Relaxed structures from a DFT study of these cases:
- the sublimation Ga3(NMe2)3H6(s) → Ga3(NMe2)3H6(g); molecular crystal, 4 formula units per primitive cell
- the sublimation 1/3 Ga3(NMe2)3H6(s) → GaC2H8N(g); molecular crystal, 4 formula units per primitive cell
- gaseous Ga3(NMe2)3H6 in the saturated vapor over solid Ga3(NMe2)3H6; molecular crystal, 4 formula units per primitive cell
- gaseous GaC2H8N in the saturated vapor over solid Ga3(NMe2)3H6; molecular crystal, 4 formula units per primitive cell
- gaseous GaC2H8N, the monomer of Ga3(NMe2)3H6; 4 formula units per primitive cell

They can include metastable forms, forms that only their symmetry keeps from distorting, and reference structures, such as a clean host or a free molecule. Many lattices were held, and may come from another functional.

The crystal (GaC2H8N), relaxed in rev-vdW-DF2 with the lattice free:
{"group": "P2_1/c", "cell": {"a": 6.485, "b": 8.685, "c": 25.321, "beta": 93.33}, "sites": [["C", "4e", 0.027, 0.7323, 0.5308], ["C", "4e", 0.0513, 0.1404, 0.3316], ["C", "4e", 0.0789, 0.0542, 0.1411], ["C", "4e", 0.2397, 0.5011, 0.2063], ["C", "4e", 0.3515, 0.6871, 0.9999], ["C", "4e", 0.4348, 0.1093, 0.1647], ["Ga", "4e", 0.2737, 0.5569, 0.0984], ["Ga", "4e", 0.3202, 0.6844, 0.6988], ["Ga", "4e", 0.393, 0.5728, 0.5741], ["H", "4e", 0.0172, 0.6415, 0.5003], ["H", "4e", 0.0357, 0.097, 0.1801], ["H", "4e", 0.0361, 0.0317, 0.8728], ["H", "4e", 0.0485, 0.1634, 0.4862], ["H", "4e", 0.0605, 0.1937, 0.9358], ["H", "4e", 0.0721, 0.152, 0.113], ["H", "4e", 0.1001, 0.168, 0.2916], ["H", "4e", 0.1083, 0.2319, 0.3586], ["H", "4e", 0.1097, 0.0661, 0.5776], ["H", "4e", 0.1266, 0.0316, 0.3445], ["H", "4e", 0.1623, 0.108, 0.6944], ["H", "4e", 0.1945, 0.5285, 0.2466], ["H", "4e", 0.1946, 0.6353, 0.7476], ["H", "4e", 0.2806, 0.5813, 0.9827], ["H", "4e", 0.3178, 0.0605, 0.0358], ["H", "4e", 0.3384, 0.7222, 0.4692], ["H", "4e", 0.375, 0.1176, 0.9137], ["H", "4e", 0.3941, 0.1516, 0.2039], ["H", "4e", 0.4067, 0.5636, 0.3319], ["H", "4e", 0.4081, 0.0156, 0.7071], ["H", "4e", 0.4303, 0.2084, 0.1372], ["H", "4e", 0.4435, 0.2234, 0.796], ["H", "4e", 0.4837, 0.166, 0.4899], ["H", "4e", 0.4895, 0.0208, 0.3931], ["N", "4e", 0.1764, 0.6264, 0.1688], ["N", "4e", 0.2452, 0.7356, 0.0476], ["N", "4e", 0.289, 0.513, 0.6452]]}

A free molecule (6 C, 3 Ga, 24 H and 3 N atoms), relaxed in rev-vdW-DF2:
36
pbc="F F F"
H -3.546 0.418 -0.229
H -3.654 -1.339 -0.569
H -3.431 -0.184 -1.914
H -1.476 -1.396 -2.637
H -0.138 -1.727 -1.507
H -1.7 -2.557 -1.286
H 1.334 -1.869 0.035
H 0.96 -2.813 1.5
H 2.421 -1.771 1.444
H 0.087 0.068 3.577
H 0.259 -1.715 3.53
H 1.714 -0.678 3.475
H 0.745 3.478 -0.392
H 1.191 3.113 -2.089
H 2.422 2.994 -0.8
H 2.902 0.725 -1.461
H 1.665 0.844 -2.756
H 1.601 -0.487 -1.573
H -2.119 0.241 2.046
H -1.704 -2.435 1.404
H -0.995 1.242 -2.876
H -1.708 2.372 -0.435
H 2.924 0.865 1.228
H 0.563 2.154 1.944
C -3.162 -0.394 -0.862
C -1.227 -1.604 -1.581
C 1.364 -1.853 1.132
C 0.662 -0.761 3.143
C 1.355 2.828 -1.034
C 1.833 0.578 -1.697
N -1.689 -0.502 -0.711
N 0.577 -0.72 1.661
N 0.987 1.406 -0.813
Ga -1.402 -0.898 1.257
Ga -0.978 1.302 -1.304
Ga 1.367 1.077 1.151

A free molecule (2 C, 1 Ga, 8 H and 1 N atoms), relaxed in rev-vdW-DF2:
12
pbc="F F F"
H -1.777 -1.961 -1.243
H -0.455 -0.106 -2.886
H -0.954 -1.356 1.293
H -0.676 0.29 1.932
H 0.692 -0.839 1.758
H 1.876 0.821 0.287
H 1.023 1.42 -1.165
H 0.507 1.951 0.462
N -0.035 -0.033 -0.065
Ga -0.829 -0.768 -1.534
C -0.255 -0.508 1.288
C 0.883 1.09 -0.126
